Relaxed structures: P-31c Ti6O(0001) on R-3c FeBO3(0001)

3 cells of Ti6O(0001) on 4 of FeBO3(0001), with [1-100] along [1-210]; the film is strained by +4.5% and +4.5% in the plane and −1.7% along its normal. The learned potential PET-MAD placed the film on the substrate, for up to three pairs of terminations. DFT then relaxed up to 6 Å on each side of the interface, with the rest of the substrate held and the rest of the film rigid, and the same atoms of each slab alone.

The strained slab of P-31c Ti6O(0001) alone (9 O and 54 Ti atoms), relaxed in r2SCAN+rVV10:
63
Lattice="-9.2278 0 0 4.6139 -7.9915 0 0 0 25.6" pbc="T T F"
Ti 0.475 -7.563 6.678
Ti 3.577 -7.565 6.685
Ti -2.59 -7.544 6.678
Ti -4.139 -4.899 6.678
Ti -1.037 -4.902 6.685
Ti 2.024 -4.88 6.678
Ti -5.651 -2.238 6.685
Ti -2.59 -2.216 6.678
Ti 0.475 -2.235 6.678
Ti -5.721 -5.789 8.794
Ti 0.506 -5.79 8.791
Ti -2.618 -5.726 8.794
Ti -7.232 -3.062 8.794
Ti -4.108 -3.126 8.791
Ti -1.107 -3.126 8.794
Ti -8.722 -0.462 8.791
Ti -5.721 -0.462 8.794
Ti -2.618 -0.398 8.794
O 2.007 -6.658 10.008
O -2.607 -3.995 10.008
O -7.221 -1.331 10.008
Ti -2.614 -7.578 11.196
Ti 0.498 -7.536 11.196
Ti 3.523 -7.522 11.195
Ti -4.116 -4.872 11.196
Ti -1.091 -4.858 11.195
Ti 2 -4.914 11.196
Ti -2.614 -2.25 11.196
Ti -5.705 -2.194 11.195
Ti 0.498 -2.208 11.196
Ti -2.586 -5.79 13.404
Ti 0.438 -5.781 13.405
Ti -5.677 -5.74 13.407
Ti -7.2 -3.127 13.404
Ti -4.175 -3.117 13.405
Ti -1.063 -3.076 13.407
Ti -8.789 -0.453 13.405
Ti -2.586 -0.463 13.404
Ti -5.677 -0.413 13.407
O -1.067 -6.66 14.607
O -5.681 -3.996 14.607
O -1.067 -1.332 14.607
Ti 3.545 -7.578 15.801
Ti -2.587 -7.529 15.799
Ti 0.44 -7.529 15.8
Ti -4.174 -4.865 15.8
Ti -1.069 -4.914 15.801
Ti 2.027 -4.865 15.799
Ti -5.683 -2.25 15.801
Ti -2.587 -2.201 15.799
Ti 0.44 -2.201 15.8
Ti -5.771 -5.825 17.98
Ti 0.559 -5.822 17.983
Ti -2.609 -5.671 17.985
Ti -4.055 -3.159 17.983
Ti -1.157 -3.162 17.98
Ti -7.223 -3.008 17.985
Ti -8.668 -0.495 17.983
Ti -5.771 -0.498 17.98
Ti -2.609 -0.344 17.985
O 2.008 -6.659 18.957
O -2.606 -3.995 18.957
O -7.22 -1.331 18.957

The strained slab of P-31c Ti6O(0001) alone (9 O and 54 Ti atoms), relaxed in r2SCAN+rVV10:
63
Lattice="-9.2278 0 0 4.6139 -7.9915 0 0 0 25.6" pbc="T T F"
O -3.829 -6.662 6.697
O 0.785 -3.999 6.697
O -3.829 -1.335 6.697
Ti -5.298 -5.837 7.635
Ti -2.375 -5.802 7.639
Ti 0.789 -5.688 7.638
Ti -0.684 -3.173 7.635
Ti -6.989 -3.138 7.639
Ti -3.825 -3.024 7.638
Ti -5.298 -0.509 7.635
Ti -2.375 -0.474 7.639
Ti -8.439 -0.36 7.638
Ti 3.853 -7.583 9.809
Ti -2.269 -7.524 9.801
Ti 0.741 -7.529 9.805
Ti -3.873 -4.865 9.805
Ti -0.761 -4.92 9.809
Ti 2.345 -4.86 9.801
Ti -5.375 -2.256 9.809
Ti -2.269 -2.197 9.801
Ti 0.741 -2.202 9.805
O -0.762 -6.662 11.009
O -5.376 -3.998 11.009
O -0.762 -1.334 11.009
Ti -2.265 -5.781 12.198
Ti 0.755 -5.801 12.198
Ti -5.386 -5.74 12.2
Ti -6.879 -3.118 12.198
Ti -3.859 -3.137 12.198
Ti -0.772 -3.076 12.2
Ti -8.473 -0.473 12.198
Ti -2.265 -0.454 12.198
Ti -5.386 -0.412 12.2
Ti 0.785 -7.583 14.416
Ti -2.335 -7.544 14.414
Ti 3.876 -7.527 14.416
Ti -3.829 -4.919 14.416
Ti -0.738 -4.863 14.416
Ti 2.279 -4.88 14.414
Ti 0.785 -2.256 14.416
Ti -5.352 -2.199 14.416
Ti -2.335 -2.216 14.414
O -3.838 -6.667 15.616
O 0.775 -4.003 15.616
O -3.838 -1.34 15.616
Ti -5.343 -5.791 16.813
Ti -2.334 -5.797 16.815
Ti 0.778 -5.735 16.814
Ti -6.948 -3.134 16.815
Ti -3.836 -3.071 16.814
Ti -0.729 -3.127 16.813
Ti -5.343 -0.463 16.813
Ti -2.334 -0.47 16.815
Ti -8.45 -0.408 16.814
Ti 3.832 -7.559 18.949
Ti -0.782 -4.895 18.949
Ti -5.396 -2.232 18.949
Ti -2.301 -7.556 18.953
Ti 0.764 -7.542 18.95
Ti -3.849 -4.878 18.95
Ti 2.313 -4.893 18.953
Ti -2.301 -2.229 18.953
Ti 0.764 -2.214 18.95
